Relaxed point defects in BiInSe (Pnma)

Each is one defect in a periodic cell, named by the atoms that it adds and removes. Nearby atoms may have rearranged, and its site needn't be the most stable one. Unless it was free, the lattice is the bulk crystal's, which may come from another functional.

One interstitial Se atom (Bi16In16Se17, charge +2), relaxed in r2SCAN:
49
Lattice="0 8.4624 -5.2477 0 -8.4624 -5.2477 -17.2428 0 0" pbc="T T T"
In -3.032 -1.105 -9.789
Bi -16.773 1.052 -9.558
In -11.72 -1.007 -8.711
Se -3.009 1.067 -8.146
Bi -7.975 1.252 -8.075
Se -3.091 -3.13 -8.005
Se -14.155 -1.064 -7.715
Se -14.184 3.202 -7.732
In -5.603 5.277 -7.068
In -5.512 -3.135 -6.996
Bi -9.401 -1.136 -6.935
In -5.267 1.09 -6.934
Bi -9.517 3.466 -6.79
Bi -0.58 -5.26 -6.158
Bi -0.644 -1.044 -6.111
In -14.325 1.071 -6.076
Bi -0.668 3.174 -6.11
In -14.276 -3.141 -6.001
In -14.328 5.298 -6.043
Se -8.581 -7.179 -5.426
Se -5.479 -5.266 -5.402
Se -5.579 7.39 -5.38
Se -5.464 -1.027 -5.338
Se -5.484 3.2 -5.339
Se -11.904 -7.373 -5.103
Se -11.743 -3.147 -5.113
Se -11.814 1.071 -5.112
Se -11.81 5.279 -5.062
In -2.965 -5.209 -4.539
Bi -16.639 -3.152 -4.328
In -2.935 -1.017 -4.333
Bi -16.64 1.067 -4.342
In -2.964 3.159 -4.342
Bi -16.677 5.301 -4.346
Bi -7.907 0.969 -3.777
Bi -7.951 -3.3 -3.539
Bi -7.784 5.558 -3.543
In -11.728 -5.273 -3.445
In -11.738 -1.023 -3.434
In -11.868 3.135 -3.421
Se -3.133 -3.181 -2.747
Se -3.175 1.069 -2.666
Se -14.176 -1.035 -2.441
Se -14.248 3.167 -2.395
Bi -9.195 3.195 -2.184
Bi -9.253 -1.096 -1.884
In -5.736 1.077 -1.817
Bi -0.642 -1.061 -0.921
In -14.403 1.038 -0.697

One interstitial Se atom (Bi16In16Se17, charge +4), relaxed in r2SCAN:
49
Lattice="0 8.4624 -5.2477 0 -8.4624 -5.2477 -17.2428 0 0" pbc="T T T"
In -3.02 -0.972 -9.667
Bi -16.474 1.01 -9.75
Bi -7.843 1.049 -8.8
In -11.651 -1.098 -8.604
Se -3.087 -3.065 -7.958
Se -3.073 1.159 -7.983
Se -14.165 -1.078 -7.73
Bi -9.092 3.369 -7.207
Bi -9.218 -5.269 -7.088
In -5.588 -3.013 -7.129
Se -14.743 3.102 -7.085
Bi -9.244 -0.986 -6.988
In -5.557 1.152 -7.016
In -5.468 5.335 -6.98
Bi -0.654 -5.378 -6.221
Bi -0.724 -1.067 -6.162
Bi -0.741 3.072 -6.073
In -14.245 -3.346 -6.045
In -14.297 0.753 -5.797
In -14.232 5.422 -5.825
Se -11.548 -7.749 -5.456
Se -11.606 -3.062 -5.512
Se -5.477 -5.123 -5.353
Se -5.468 -0.967 -5.368
Se -5.549 3.237 -5.328
Se -5.536 7.432 -5.311
Se -11.758 1.001 -5.134
Se -11.753 5.24 -5.035
In -2.921 -5.186 -4.383
Bi -16.643 -3.124 -4.406
In -3.014 -0.926 -4.362
In -3.067 3.24 -4.338
Bi -16.685 5.353 -4.277
Bi -16.727 1.048 -4.192
In -11.088 -5.277 -4.04
Se -13.74 -5.612 -3.936
Bi -7.414 -3.445 -3.895
In -11.631 -1.196 -3.601
Bi -7.968 5.37 -3.548
Bi -8.081 0.869 -3.437
In -11.648 3.089 -3.436
Se -2.991 -3.064 -2.699
Se -14.131 -1.351 -2.668
Se -3.22 1.154 -2.635
Se -14.161 3.05 -2.567
In -5.728 1.05 -1.763
Bi -9.643 -0.972 -1.499
In -14.215 0.821 -1.093
Bi -0.722 -1.163 -0.943

One interstitial Se atom (Bi16In16Se17, charge -2), relaxed in r2SCAN:
49
Lattice="0 8.4624 -5.2477 0 -8.4624 -5.2477 -17.2428 0 0" pbc="T T T"
Bi -16.473 1.07 -9.452
In -2.606 -0.838 -9.234
Bi -8.063 1.061 -8.868
In -11.646 -1.05 -8.579
Se -3.235 -3.171 -8.14
Se -14.126 -1.052 -7.587
Se -14.13 3.161 -7.59
In -5.787 -3.05 -7.427
In -5.481 1.068 -7.426
Se -2.597 1.086 -7.243
Bi -9.101 -5.271 -7.057
Bi -9.221 3.176 -7.059
Bi -9.201 -1.072 -7.049
Bi -0.497 -5.295 -5.972
Bi -0.483 -1.111 -6.01
Bi -0.482 3.263 -6.002
In -14.226 -3.199 -5.923
In -14.255 1.055 -5.882
In -14.221 5.306 -5.933
Se -6.043 7.17 -5.877
Se -5.954 -5.048 -5.815
Se -5.528 -1.006 -5.699
Se -5.528 3.15 -5.701
Se -11.713 -7.418 -5.047
Se -11.763 -3.209 -5.022
Se -11.793 1.058 -4.99
Se -11.755 5.314 -5.025
Se -4.301 -7.46 -4.785
In -3.072 -1.063 -4.688
In -3.072 3.208 -4.688
Bi -16.524 -3.198 -4.176
Bi -16.632 1.069 -4.215
Bi -16.495 5.317 -4.157
In -2.669 -5.524 -4.087
Bi -8.194 -3.242 -3.807
Bi -8.18 5.343 -3.792
Bi -8.126 1.063 -3.706
In -11.656 -5.314 -3.353
In -11.575 -1.074 -3.261
In -11.603 3.184 -3.305
Se -3.269 1.073 -3.067
Se -3.236 -3.19 -2.947
Se -14.145 -1.068 -2.39
Se -14.137 3.173 -2.388
In -5.783 -3.302 -2.224
In -5.746 1.09 -2
Bi -9.023 -1.096 -1.789
Bi -0.496 -1.049 -0.688
In -14.188 1.047 -0.725

One interstitial Se atom (Bi16In16Se17, charge +1, atomic moments summing to 0.7 μB), loosely relaxed in r2SCAN:
49
Lattice="0 8.4624 -5.2477 0 -8.4624 -5.2477 -17.2428 0 0" pbc="T T T"
Bi -16.761 1.058 -9.572
In -11.721 -1.015 -8.671
Se -3.026 1.076 -8.172
Se -3.103 -3.118 -8.045
Bi -8.026 1.143 -7.934
Se -14.172 -1.07 -7.692
Se -14.184 3.192 -7.698
In -5.554 -3.145 -7.071
In -5.615 5.292 -7.123
In -5.289 1.082 -6.937
Bi -9.454 -1.248 -6.843
Bi -9.492 3.444 -6.728
Bi -0.57 -5.259 -6.178
Bi -0.631 -1.04 -6.121
Bi -0.643 3.174 -6.128
In -14.281 -3.161 -5.99
In -14.324 1.061 -6.041
In -14.337 5.316 -6.039
Se -5.47 -5.256 -5.444
Se -5.442 -1.064 -5.368
Se -5.457 3.228 -5.379
Se -5.546 7.414 -5.444
Se -8.547 -7.048 -5.259
Se -11.88 -7.376 -5.061
Se -11.776 -3.183 -5.065
Se -11.828 1.043 -5.095
Se -11.838 5.321 -5.078
In -2.971 -5.208 -4.581
In -3.029 7.376 -4.579
In -2.938 -1.033 -4.371
In -2.955 3.176 -4.386
Bi -16.65 -3.158 -4.331
Bi -16.653 1.07 -4.329
Bi -16.684 5.304 -4.345
Bi -7.905 0.985 -3.807
Bi -7.856 5.548 -3.591
Bi -8.01 -3.312 -3.523
In -11.707 -5.291 -3.382
In -11.707 -1.045 -3.385
In -11.822 3.16 -3.445
Se -3.125 -3.189 -2.776
Se -3.176 1.076 -2.728
Se -14.181 -1.023 -2.442
Se -14.222 3.166 -2.4
Bi -9.182 3.194 -2.191
Bi -9.199 -1.018 -1.888
In -5.744 1.09 -1.843
Bi -0.626 -1.056 -0.935
In -14.369 1.046 -0.688

One interstitial Se atom (Bi16In16Se17, charge -1, atomic moments summing to 0.7 μB), loosely relaxed in r2SCAN:
49
Lattice="0 8.4624 -5.2477 0 -8.4624 -5.2477 -17.2428 0 0" pbc="T T T"
Bi -16.477 1.063 -9.486
In -2.564 -0.907 -9.224
Bi -8.041 1.08 -8.856
In -11.635 -1.048 -8.627
Se -3.23 -3.195 -8.069
Se -14.124 -1.052 -7.641
Se -14.119 3.162 -7.639
In -5.79 -3.064 -7.358
In -5.514 1.06 -7.326
Se -2.622 1.09 -7.299
Bi -9.111 -5.255 -7.098
Bi -9.211 -1.049 -7.058
Bi -9.207 3.193 -7.057
Bi -0.527 -5.297 -5.994
In -14.239 -3.183 -5.969
Bi -0.504 -1.097 -6.013
Bi -0.505 3.251 -6.007
In -14.205 5.286 -5.961
In -14.267 1.054 -5.943
Se -5.94 -5.066 -5.723
Se -6.1 7.219 -5.734
Se -5.545 -1.021 -5.619
Se -5.532 3.17 -5.622
Se -11.698 -7.408 -5.085
Se -11.757 -3.197 -5.064
Se -11.727 5.302 -5.059
Se -11.792 1.05 -5.045
Se -4.307 -7.581 -4.741
In -3.072 -1.067 -4.64
In -3.063 3.205 -4.625
Bi -16.533 -3.2 -4.204
Bi -16.612 1.074 -4.232
Bi -16.476 5.307 -4.187
In -2.737 -5.511 -4.132
Bi -8.143 -3.225 -3.785
Bi -8.141 5.381 -3.788
Bi -8.081 1.072 -3.699
In -11.634 -5.309 -3.377
In -11.616 -1.074 -3.366
In -11.596 3.171 -3.358
Se -3.26 1.065 -3.02
Se -3.236 -3.187 -2.898
Se -14.122 -1.079 -2.415
Se -14.112 3.179 -2.419
In -5.771 -3.253 -2.118
Bi -9.13 -1.076 -1.859
In -5.732 1.117 -1.933
In -14.184 1.053 -0.754
Bi -0.491 -1.069 -0.721

Bi in place of one Se atom (Bi17In16Se15, charge +1), loosely relaxed in r2SCAN:
48
Lattice="0 8.4624 -5.2477 0 -8.4624 -5.2477 -17.2428 0 0" pbc="T T T"
Bi -16.633 1.055 -9.657
In -2.974 -1.051 -9.647
In -11.535 -1.163 -8.624
Bi -8 1.06 -8.649
Se -3.121 -3.177 -7.985
Se -3.09 1.079 -7.99
Se -14.081 -1.099 -7.765
Se -14.063 3.175 -7.781
In -5.585 1.072 -7.052
Bi -9.335 -5.365 -6.984
In -5.613 -3.175 -7.033
In -5.601 5.326 -7.01
Bi -9.191 -1.106 -6.91
Bi -9.198 3.226 -6.911
Bi -0.666 -5.283 -6.164
In -14.249 -3.192 -6.071
Bi -0.641 -1.07 -6.142
In -14.263 1.047 -6.143
Bi -0.647 3.176 -6.148
In -14.232 5.257 -6.075
Se -5.465 -1.044 -5.379
Se -5.464 3.186 -5.372
Bi -11.61 -7.433 -5.285
Se -5.511 -5.266 -5.318
Se -5.497 7.419 -5.307
Se -11.737 -3.157 -5.15
Se -11.774 1.041 -5.17
Se -11.734 5.232 -5.12
In -2.99 -5.261 -4.405
Bi -16.613 -3.191 -4.372
In -2.981 -1.028 -4.414
Bi -16.594 1.056 -4.404
In -2.981 3.173 -4.411
Bi -16.598 5.287 -4.379
In -11.684 -1.056 -3.509
Bi -7.992 1.055 -3.509
In -11.673 3.124 -3.484
Bi -7.991 5.262 -3.453
In -11.517 -5.22 -3.405
Bi -7.981 -3.133 -3.427
Se -3.118 -3.14 -2.736
Se -3.169 1.072 -2.724
Se -14.194 -1.149 -2.604
Se -14.19 3.215 -2.596
In -5.663 1.067 -1.751
Bi -9.365 -0.967 -1.734
In -14.365 1.03 -1.031
Bi -0.65 -1.076 -0.915

Bi in place of one Se atom (Bi17In16Se15, charge +3), relaxed in r2SCAN:
48
Lattice="0 8.4624 -5.2477 0 -8.4624 -5.2477 -17.2428 0 0" pbc="T T T"
Bi -16.576 1.059 -9.68
In -2.98 -1.069 -9.596
In -11.543 -1.148 -8.667
Bi -7.924 1.043 -8.61
Se -3.119 1.071 -7.969
Se -3.072 -3.171 -7.902
Se -14.072 -1.064 -7.871
Se -14.077 3.165 -7.868
Bi -9.509 -5.296 -7.009
In -5.553 5.234 -6.962
In -5.526 -3.108 -6.931
Bi -9.26 -1.16 -6.869
In -5.559 1.063 -6.915
Bi -9.247 3.227 -6.855
In -14.259 -3.164 -6.168
In -14.267 1.049 -6.209
In -14.273 5.269 -6.18
Bi -0.654 -5.291 -6.129
Bi -0.706 -1.05 -6.084
Bi -0.714 3.154 -6.084
Bi -11.394 -7.409 -5.523
Se -5.557 -5.226 -5.26
Se -5.479 3.165 -5.254
Se -5.554 7.335 -5.258
Se -11.749 -3.211 -5.201
Se -5.48 -1.033 -5.244
Se -11.76 1.041 -5.235
Se -11.748 5.316 -5.226
In -2.983 -5.266 -4.37
Bi -16.584 -3.161 -4.425
Bi -16.562 1.057 -4.438
Bi -16.586 5.268 -4.426
In -2.982 -1.014 -4.285
In -2.988 3.134 -4.28
In -11.73 -1.077 -3.579
In -11.746 3.168 -3.605
Bi -7.721 5.584 -3.588
Bi -7.826 -3.379 -3.533
Bi -8.066 1.071 -3.468
In -11.54 -5.256 -3.412
Se -3.088 -3.171 -2.661
Se -14.218 -1.109 -2.654
Se -14.224 3.219 -2.653
Se -3.217 1.057 -2.558
Bi -9.432 -1.088 -1.802
In -5.755 1.073 -1.702
In -14.301 1.057 -1.04
Bi -0.656 -1.069 -0.872

Bi in place of one Se atom (Bi17In16Se15, charge -1), loosely relaxed in r2SCAN:
48
Lattice="0 8.4624 -5.2477 0 -8.4624 -5.2477 -17.2428 0 0" pbc="T T T"
In -2.993 -1.041 -9.777
Bi -16.623 1.061 -9.641
Bi -8.082 1.061 -8.671
In -11.576 -1.062 -8.591
Se -3.109 -3.168 -8.11
Se -3.146 1.064 -8.094
Se -14.093 -1.079 -7.625
Se -14.086 3.191 -7.621
In -5.602 -3.178 -7.175
In -5.6 5.304 -7.171
In -5.637 1.061 -7.142
Bi -9.243 -5.261 -7.016
Bi -9.192 -1.126 -6.905
Bi -9.203 3.245 -6.91
Bi -0.611 -5.291 -6.166
Bi -0.571 -1.057 -6.14
Bi -0.569 3.178 -6.141
In -14.243 -3.189 -5.968
In -14.234 1.055 -5.995
In -14.234 5.296 -5.959
Se -5.476 -5.294 -5.5
Se -5.465 -1.076 -5.482
Se -5.463 3.2 -5.481
Se -5.471 7.42 -5.498
Bi -11.443 -7.411 -5.316
Se -11.766 -3.151 -5.017
Se -11.766 1.052 -5.01
Se -11.76 5.26 -4.999
In -2.997 -5.295 -4.534
In -2.983 -1.059 -4.541
In -2.982 3.178 -4.54
Bi -16.644 -3.196 -4.348
Bi -16.617 1.058 -4.344
Bi -16.64 5.308 -4.343
Bi -7.986 -3.201 -3.563
Bi -7.991 5.326 -3.56
Bi -8.055 1.058 -3.545
In -11.577 -5.293 -3.36
In -11.683 -1.065 -3.351
In -11.678 3.165 -3.342
Se -3.107 -3.174 -2.861
Se -3.151 1.059 -2.874
Se -14.189 -1.104 -2.461
Se -14.189 3.206 -2.463
In -5.644 1.061 -1.927
Bi -9.242 -1.095 -1.777
Bi -0.605 -1.054 -0.911
In -14.215 1.054 -0.766

Bi in place of one Se atom (Bi17In16Se15, charge +2, atomic moments summing to 0.7 μB), loosely relaxed in r2SCAN:
48
Lattice="0 8.4624 -5.2477 0 -8.4624 -5.2477 -17.2428 0 0" pbc="T T T"
Bi -16.612 1.057 -9.675
In -3 -1.099 -9.626
In -11.508 -1.128 -8.67
Bi -7.939 1.063 -8.637
Se -3.096 1.033 -7.981
Se -3.1 -3.207 -7.936
Se -14.051 -1.045 -7.846
Se -14.099 3.203 -7.804
Bi -9.446 -5.34 -6.989
In -5.558 1.036 -6.981
In -5.59 5.247 -7.002
In -5.563 -3.192 -6.948
Bi -9.204 -1.131 -6.906
Bi -9.239 3.21 -6.889
In -14.265 1.063 -6.174
Bi -0.651 -5.279 -6.15
In -14.249 -3.138 -6.148
Bi -0.677 -1.051 -6.122
Bi -0.666 3.171 -6.106
In -14.269 5.303 -6.115
Bi -11.505 -7.364 -5.407
Se -5.515 -5.301 -5.273
Se -5.471 -1.069 -5.307
Se -5.462 3.146 -5.325
Se -5.556 7.328 -5.266
Se -11.746 -3.156 -5.167
Se -11.762 1.064 -5.209
Se -11.74 5.311 -5.193
In -2.971 -5.295 -4.381
Bi -16.587 -3.165 -4.42
Bi -16.579 1.048 -4.421
Bi -16.609 5.293 -4.391
In -2.975 -1.051 -4.346
In -2.977 3.123 -4.344
In -11.707 3.178 -3.572
Bi -7.949 -3.215 -3.463
In -11.7 -1.035 -3.538
Bi -8.016 1.083 -3.478
Bi -7.857 5.352 -3.488
In -11.566 -5.203 -3.393
Se -3.108 -3.182 -2.695
Se -14.2 -1.094 -2.625
Se -3.186 1.031 -2.639
Se -14.203 3.249 -2.647
Bi -9.384 -1.018 -1.769
In -5.696 1.035 -1.71
In -14.337 1.086 -1.043
Bi -0.668 -1.066 -0.892

In in place of one Bi atom (Bi15In17Se16, charge +2), relaxed in r2SCAN:
48
Lattice="0 8.4624 -5.2477 0 -8.4624 -5.2477 -17.2428 0 0" pbc="T T T"
In -3.124 -1.025 -9.492
In -15.703 1.313 -9.421
In -11.633 -1.051 -8.782
Bi -8.018 1.072 -8.736
Se -3.116 -3.179 -7.907
Se -14.204 -0.933 -7.822
Se -3.186 1.044 -7.782
Se -14.114 3.049 -7.754
Bi -9.279 -5.244 -7.024
In -5.638 -3.163 -6.987
Bi -9.308 -1.062 -7.025
Bi -9.295 3.222 -7.034
In -5.632 5.362 -6.977
In -5.733 1.08 -6.948
In -14.289 -3.205 -6.211
In -14.311 5.321 -6.156
Bi -0.678 -1.158 -6.086
Bi -0.687 3.145 -6.101
In -14.212 1.023 -5.928
Bi -0.665 -5.828 -5.747
Se -5.445 -5.249 -5.274
Se -11.798 -3.195 -5.264
Se -5.543 -1.058 -5.304
Se -5.525 3.238 -5.336
Se -5.548 7.463 -5.298
Se -11.496 -7.427 -5.242
Se -11.701 1.051 -5.161
Se -11.822 5.312 -5.23
Bi -16.676 5.448 -4.458
Bi -16.565 -3.31 -4.395
In -3.055 -0.989 -4.426
In -3.048 3.229 -4.398
Bi -16.637 1.034 -4.327
In -3.033 -5.291 -4.178
In -11.583 -5.303 -3.582
In -11.545 -1.122 -3.555
Bi -7.924 -3.164 -3.522
Bi -7.964 1.086 -3.465
In -11.576 3.22 -3.545
Bi -7.95 5.308 -3.499
Se -3.17 1.114 -2.758
Se -14.092 -1.123 -2.678
Se -14.106 3.177 -2.656
Se -3.054 -3.032 -2.617
Bi -9.248 -1.077 -1.784
In -5.644 1.115 -1.727
In -13.922 1.001 -1.06
Bi -0.98 -1.069 -0.963

In in place of one Se atom (Bi16In17Se15, charge +1), loosely relaxed in r2SCAN:
48
Lattice="0 8.4624 -5.2477 0 -8.4624 -5.2477 -17.2428 0 0" pbc="T T T"
In -10.614 0.683 -10.061
Bi -16.652 1.154 -9.563
Bi -7.798 0.856 -8.767
Se -3.11 1.033 -8.172
Se -3.14 -3.17 -8.139
In -11.526 -1.427 -7.982
Se -14.072 -0.839 -7.784
Se -14.188 3.441 -7.468
Bi -9.596 2.971 -7.429
In -5.581 -3.247 -7.173
In -5.469 1.065 -7.057
Bi -9.319 -5.52 -6.922
Bi -8.905 -1.171 -6.779
Bi -0.594 -5.246 -6.188
In -14.449 -3.006 -6.163
Bi -0.661 -0.984 -6.216
Bi -0.559 3.23 -6.15
In -14.31 1.203 -5.978
In -14.181 5.492 -5.707
In -14.05 -6.994 -5.649
Se -5.523 7.321 -5.567
Se -5.516 -5.358 -5.497
Se -5.486 -1.106 -5.491
Se -5.515 3.187 -5.488
Se -11.944 -2.991 -5.218
Se -11.816 1.094 -5.06
Se -11.678 5.304 -4.795
In -3.007 -5.298 -4.582
In -2.995 3.179 -4.564
In -3.01 7.381 -4.634
In -2.997 -1.076 -4.52
Bi -16.717 -3.082 -4.379
Bi -16.692 1.069 -4.336
Bi -16.705 5.348 -4.261
In -12.165 -5.382 -3.91
Bi -8.114 -3.323 -3.714
Bi -8.049 0.976 -3.601
In -11.717 -1.003 -3.392
Bi -8.061 5.118 -3.424
In -11.711 3.103 -3.31
Se -3.183 -3.209 -2.881
Se -3.174 1.058 -2.88
Se -14.212 3.261 -2.467
In -5.697 -3.251 -2.035
Se -13.942 -0.766 -2.002
In -5.65 1.002 -1.957
Bi -9.258 -1.204 -1.885
Bi -0.515 -0.988 -0.908

In in place of one Se atom (Bi16In17Se15, charge +3), relaxed in r2SCAN:
48
Lattice="0 8.4624 -5.2477 0 -8.4624 -5.2477 -17.2428 0 0" pbc="T T T"
In -3.107 -1.085 -9.759
Bi -16.752 1.051 -9.766
Bi -7.764 1.046 -8.572
In -11.633 -1.278 -8.435
In -11.621 3.406 -8.374
Se -3.052 1.066 -8.119
Se -3.16 -3.141 -8.013
Se -14.108 -1.078 -7.697
Se -14.112 3.169 -7.7
In -5.622 -3.171 -7.08
In -5.616 5.306 -7.079
Bi -9.286 -5.358 -7.048
Bi -9.161 -1.08 -6.893
In -5.335 1.063 -6.901
Bi -9.117 3.175 -6.875
Bi -0.769 -5.243 -6.212
Bi -0.646 -1.094 -6.119
Bi -0.653 3.21 -6.118
In -14.28 -3.208 -5.981
In -14.25 1.048 -6.036
In -14.302 5.3 -5.987
Se -5.626 -5.29 -5.407
Se -5.489 -1.072 -5.373
Se -5.491 3.2 -5.375
Se -5.618 7.413 -5.402
Se -11.738 1.047 -5.174
Se -11.748 -3.215 -5.051
Se -11.757 5.313 -5.084
In -10.379 -7.4 -4.824
In -3.113 -5.25 -4.524
Bi -16.685 -3.231 -4.368
In -2.981 -1.064 -4.403
Bi -16.644 1.056 -4.412
In -2.986 3.191 -4.399
Bi -16.694 5.341 -4.359
Bi -7.998 1.048 -3.609
Bi -8.004 -3.183 -3.479
In -11.628 -1.018 -3.474
In -11.626 3.122 -3.491
Bi -8.009 5.294 -3.478
Se -3.161 -3.196 -2.775
Se -3.162 1.062 -2.757
Se -14.109 -1.198 -2.602
Se -14.098 3.295 -2.599
In -5.665 1.059 -1.873
Bi -9.28 -1.007 -1.79
In -15.007 1.049 -1.546
Bi -0.775 -1.115 -0.962

In in place of one Se atom (Bi16In17Se15, charge +5), relaxed in r2SCAN:
48
Lattice="0 8.4624 -5.2477 0 -8.4624 -5.2477 -17.2428 0 0" pbc="T T T"
In -3.134 -1.146 -9.676
Bi -16.796 0.932 -9.633
Bi -7.788 1.046 -8.559
In -11.651 -1.259 -8.494
Se -3.059 1.061 -8.1
Se -3.118 -3.181 -7.914
Se -14.107 3.181 -7.901
Se -14.161 -1.079 -7.777
Bi -9.273 -5.35 -7.084
In -5.643 -3.171 -7.053
In -5.642 5.278 -7.029
Bi -9.204 -1.079 -6.904
In -5.374 1.047 -6.885
Bi -9.13 3.182 -6.872
Bi -1.072 3.399 -6.4
Bi -0.752 -5.235 -6.178
Bi -0.67 -0.898 -6.164
In -14.218 1.104 -6.195
In -14.235 5.244 -6.14
In -14.22 -3.137 -5.972
Se -5.65 -5.305 -5.393
Se -5.603 7.38 -5.356
Se -5.474 -1.081 -5.337
Se -5.549 3.17 -5.327
Se -11.762 1.066 -5.22
Se -11.719 -3.134 -5.079
Se -11.771 5.301 -5.128
In -10.348 -7.404 -4.895
In -3.161 -5.285 -4.559
Bi -16.628 -3.102 -4.367
In -2.981 -1.04 -4.415
Bi -16.525 1.332 -4.439
In -3.093 3.17 -4.305
Bi -16.486 4.844 -4.336
Bi -7.984 1.029 -3.618
Bi -7.995 -3.191 -3.479
In -11.648 -0.966 -3.485
In -11.61 3.125 -3.534
Bi -8.003 5.324 -3.489
In -11.567 -5.047 -3.222
Se -3.162 -3.234 -2.787
Se -3.107 1.016 -2.68
Se -14.165 -1.083 -2.566
Se -14.057 3.237 -2.447
Bi -9.295 -1.017 -1.801
In -5.673 1.018 -1.835
In -14.728 1.051 -1.129
Bi -0.829 -1.223 -0.95

In in place of one Se atom (Bi16In17Se15, charge -1), loosely relaxed in r2SCAN:
48
Lattice="0 8.4624 -5.2477 0 -8.4624 -5.2477 -17.2428 0 0" pbc="T T T"
In -2.986 -1.055 -9.788
Bi -16.59 1.071 -9.74
In -11.4 -1.128 -8.611
Bi -8.092 1.037 -8.596
Se -3.105 -3.18 -8.108
Se -3.089 1.066 -8.112
Se -14 -1.048 -7.714
Se -14.035 3.201 -7.651
In -5.585 1.06 -7.174
In -5.59 -3.212 -7.146
In -5.597 5.304 -7.148
Bi -9.361 -5.379 -6.875
Bi -9.117 -1.172 -6.812
Bi -9.184 3.241 -6.844
Bi -0.624 -5.279 -6.234
Bi -0.569 -1.049 -6.17
In -14.213 1.056 -6.063
Bi -0.546 3.196 -6.144
In -14.212 -3.154 -6.049
In -14.2 5.284 -5.965
Se -5.442 -1.067 -5.502
Se -5.441 3.172 -5.488
Se -5.507 -5.295 -5.418
Se -5.506 7.388 -5.415
In -11.709 -7.431 -5.083
Se -11.728 -3.092 -5.068
Se -11.749 1.041 -5.042
Se -11.701 5.189 -5.033
In -2.982 -5.286 -4.548
In -2.969 -1.058 -4.536
In -2.965 3.162 -4.536
Bi -16.61 -3.203 -4.409
Bi -16.579 1.053 -4.382
Bi -16.616 5.337 -4.356
Bi -8.084 1.041 -3.465
In -11.49 -5.243 -3.4
Bi -8.058 -3.123 -3.432
In -11.74 -1.052 -3.374
In -11.712 3.124 -3.364
Bi -8.053 5.185 -3.415
Se -3.104 -3.174 -2.859
Se -3.19 1.05 -2.851
Se -14.263 -1.189 -2.572
Se -14.245 3.266 -2.588
In -5.675 1.043 -1.845
Bi -9.373 -1.022 -1.653
Bi -0.613 -1.062 -0.955
In -14.213 1.041 -0.993

Se in place of one Bi atom (Bi15In16Se17, charge +1), relaxed in r2SCAN:
48
Lattice="0 8.4624 -5.2477 0 -8.4624 -5.2477 -17.2428 0 0" pbc="T T T"
In -2.975 -1.05 -9.722
Bi -8.005 1.058 -8.798
In -11.644 -1.078 -8.579
Se -3.088 -3.201 -8.064
Se -3.058 1.06 -8.064
Se -14.134 -1.048 -7.661
Se -14.132 3.159 -7.661
In -5.593 1.058 -7.171
In -5.602 -3.179 -7.12
In -5.603 5.294 -7.119
Bi -9.218 -1.049 -6.984
Bi -9.217 3.162 -6.986
Bi -9.233 -5.287 -6.935
Bi -0.645 -5.273 -6.255
Bi -0.611 -1.06 -6.15
Bi -0.604 3.178 -6.156
In -14.236 -3.132 -5.968
In -14.245 1.054 -5.984
In -14.236 5.245 -5.974
Se -5.473 -1.043 -5.48
Se -5.473 3.16 -5.479
Se -5.447 -5.275 -5.424
Se -5.445 7.393 -5.426
Se -11.889 -7.406 -4.994
Se -11.768 -3.161 -5.015
Se -11.773 1.058 -5.012
Se -11.77 5.278 -5.016
Se -16.627 -7.406 -4.936
In -2.976 -5.291 -4.478
In -3.006 -1.044 -4.52
In -3.003 3.162 -4.529
Bi -16.646 -3.231 -4.376
Bi -16.637 1.057 -4.352
Bi -16.642 5.348 -4.378
Bi -8.007 -3.154 -3.505
Bi -8.01 1.059 -3.48
Bi -8.006 5.274 -3.507
In -11.642 -5.269 -3.333
In -11.621 -1.049 -3.345
In -11.619 3.167 -3.345
Se -3.087 -3.146 -2.813
Se -3.132 1.061 -2.841
Se -14.161 -1.095 -2.429
Se -14.16 3.214 -2.43
In -5.61 1.059 -1.844
Bi -9.235 -1.059 -1.686
Bi -0.643 -1.071 -1.005
In -14.233 1.059 -0.902

Se in place of one In atom (Bi16In15Se17, charge +1), loosely relaxed in r2SCAN:
48
Lattice="0 8.4624 -5.2477 0 -8.4624 -5.2477 -17.2428 0 0" pbc="T T T"
In -3.026 -1.054 -9.768
Bi -16.678 1.062 -9.537
Bi -8.092 1.056 -8.738
In -11.675 -1.111 -8.568
Se -3.122 -3.194 -8.122
Se -3.162 1.062 -8.1
Se -14.265 -1.278 -7.752
Se -14.259 3.387 -7.728
In -5.609 -3.178 -7.152
In -5.65 1.056 -7.153
In -5.607 5.3 -7.163
Bi -9.194 -5.311 -6.952
Bi -9.268 -1.074 -6.923
Bi -9.26 3.188 -6.929
Se -13.979 1.066 -6.442
Bi -0.533 -1.074 -6.175
Bi -0.548 3.197 -6.182
Bi -0.596 -5.296 -6.109
In -14.262 -3.26 -5.91
In -14.262 5.373 -5.885
Se -5.499 -5.298 -5.487
Se -5.437 -1.061 -5.489
Se -5.439 3.183 -5.496
Se -5.499 7.416 -5.492
Se -11.77 -3.157 -5.024
Se -11.846 1.051 -4.975
Se -11.764 5.261 -5.025
Se -11.821 -7.409 -4.925
Bi -16.281 1.07 -4.598
In -3.021 -5.285 -4.525
In -2.955 -1.016 -4.533
In -2.962 3.144 -4.533
Bi -16.647 -3.183 -4.295
Bi -16.658 5.293 -4.291
Bi -8.04 -3.18 -3.505
Bi -8.015 1.059 -3.546
Bi -8.039 5.302 -3.496
In -11.668 -5.246 -3.324
In -11.644 -1.095 -3.276
In -11.635 3.201 -3.277
Se -3.118 -3.147 -2.878
Se -3.092 1.063 -2.833
Se -14.125 3.138 -2.358
Se -14.127 -1.035 -2.346
In -5.598 1.061 -1.927
Bi -9.199 -1.043 -1.709
Bi -0.599 -1.047 -0.853
In -14.275 1.055 -0.658
